Relaxed structures from a DFT study of the etch step (*CH2)(*O)2SiF + HF(g) + HF(g) → (*CH2)(*O)SiF2 + *OH + HF(g) (HF breaking the Si-O back bond, with a second HF as the proton's relay; CH2 in place of one of the site's O neighbours) on α-cristobalite SiO2(101) with 4.9 single silanols per nm²

They can include metastable forms, forms that only their symmetry keeps from distorting, and reference structures, such as a clean host or a free molecule. Many lattices were held, and may come from another functional. Learned potentials proposed many of the starting structures, and made any amorphous part.

A slab (1 C, 2 F, 18 H, 62 O and 32 Si atoms), relaxed in r2SCAN+rVV10 with the first 40 atoms held:
115
Lattice="12.8567 0 0 -2.0524 12.6918 0 0 0 25" pbc="T T F"
H 7.08 2.814 6
H 3.353 5.987 6
H -0.375 9.16 6
H 8.755 12.333 6
H 1.73 0.184 6.474
H 10.859 3.357 6.474
H 7.132 6.53 6.474
H 3.405 9.703 6.474
O 5.86 1.102 7.332
O 2.133 4.275 7.332
O 11.262 7.448 7.332
O 7.535 10.621 7.332
Si 6.589 2.542 7.355
Si 2.862 5.715 7.355
Si -0.866 8.888 7.355
Si 8.264 12.061 7.355
Si 2.254 0.295 7.843
O 9.267 0.518 7.774
Si 11.383 3.467 7.843
O 5.539 3.691 7.774
Si 7.656 6.64 7.843
O 1.812 6.864 7.774
Si 3.929 9.813 7.843
O 10.941 10.037 7.774
O 0 2.816 7.898
O 9.129 5.989 7.898
O 5.402 9.162 7.898
O 1.675 12.335 7.898
Si 5.232 0.017 8.345
O 2.383 1.84 8.29
Si 1.505 3.19 8.345
O 11.512 5.013 8.29
Si 10.634 6.363 8.345
O 7.785 8.186 8.29
Si 6.907 9.536 8.345
O 4.058 11.358 8.29
O 7.806 2.577 8.414
O 4.078 5.75 8.414
O 0.351 8.923 8.414
O 9.481 12.096 8.414
Si 5.378 4.893 8.849
Si 10.78 11.241 8.84
Si 9.1 1.707 8.875
O 10.406 2.665 8.867
O 6.68 5.849 8.867
Si 1.653 8.068 8.856
O 2.955 9.027 8.867
O -0.77 12.192 8.867
O 5.218 0.684 9.801
O 1.586 3.865 9.806
O 10.682 6.996 9.827
O 6.879 10.211 9.812
O 5.191 4.306 10.346
O 10.571 10.664 10.331
O 8.893 1.129 10.387
O 1.491 7.521 10.369
O 0.237 2.141 11.194
Si 4.739 0.536 11.323
Si 0.947 3.59 11.254
O 9.24 5.369 11.283
Si 10.075 6.756 11.3
Si 6.45 9.922 11.334
O 5.727 8.474 11.386
O 3.547 1.592 11.629
O -0.108 4.754 11.601
O 2.189 11.732 11.624
O 9.092 7.967 11.68
O -0.087 10.306 11.747
Si -1.602 10.861 11.782
O 11.011 0.715 11.949
Si 9.519 1.345 11.887
H 6.504 1.733 11.943
Si 5.728 4.472 11.866
Si 2.044 7.672 11.888
O 5.417 11.043 11.908
O 7.2 3.784 12.004
O 3.543 7.08 12.015
O 9.671 2.946 12.134
O 6.029 0.942 12.234
O -1.506 12.416 12.208
Si 12.54 1.084 12.292
Si 8.734 4.245 12.331
O 5.88 6.009 12.302
O 7.762 10.058 12.264
O 2.1 3.652 12.391
O 11.273 6.758 12.386
Si 5.078 7.407 12.421
O 2.15 9.212 12.381
Si 1.35 10.615 12.432
Si 3.38 2.742 12.765
O 4.707 3.668 12.831
Si -0.28 5.879 12.757
O 1.024 6.84 12.833
Si 8.997 9.151 12.784
O 10.359 10.028 12.839
C 8.582 0.644 13.345
Si 5.514 11.805 13.341
H 7.951 1.446 13.746
O -0.179 1.749 13.777
O 8.774 4.792 13.854
O 5.287 7.908 13.949
O 1.178 11.198 13.94
F 4.081 11.874 14.019
H 9.38 0.499 14.088
H 0.71 1.71 14.16
O 3.007 2.067 14.199
H 9.631 5.035 14.224
O -0.606 5.178 14.186
H 5.24 8.844 14.174
H -0.294 4.277 14.32
O 8.769 8.595 14.282
F 6.185 10.748 14.357
H 3.479 1.269 14.461
H 7.935 8.15 14.471
H 0.741 10.642 14.59
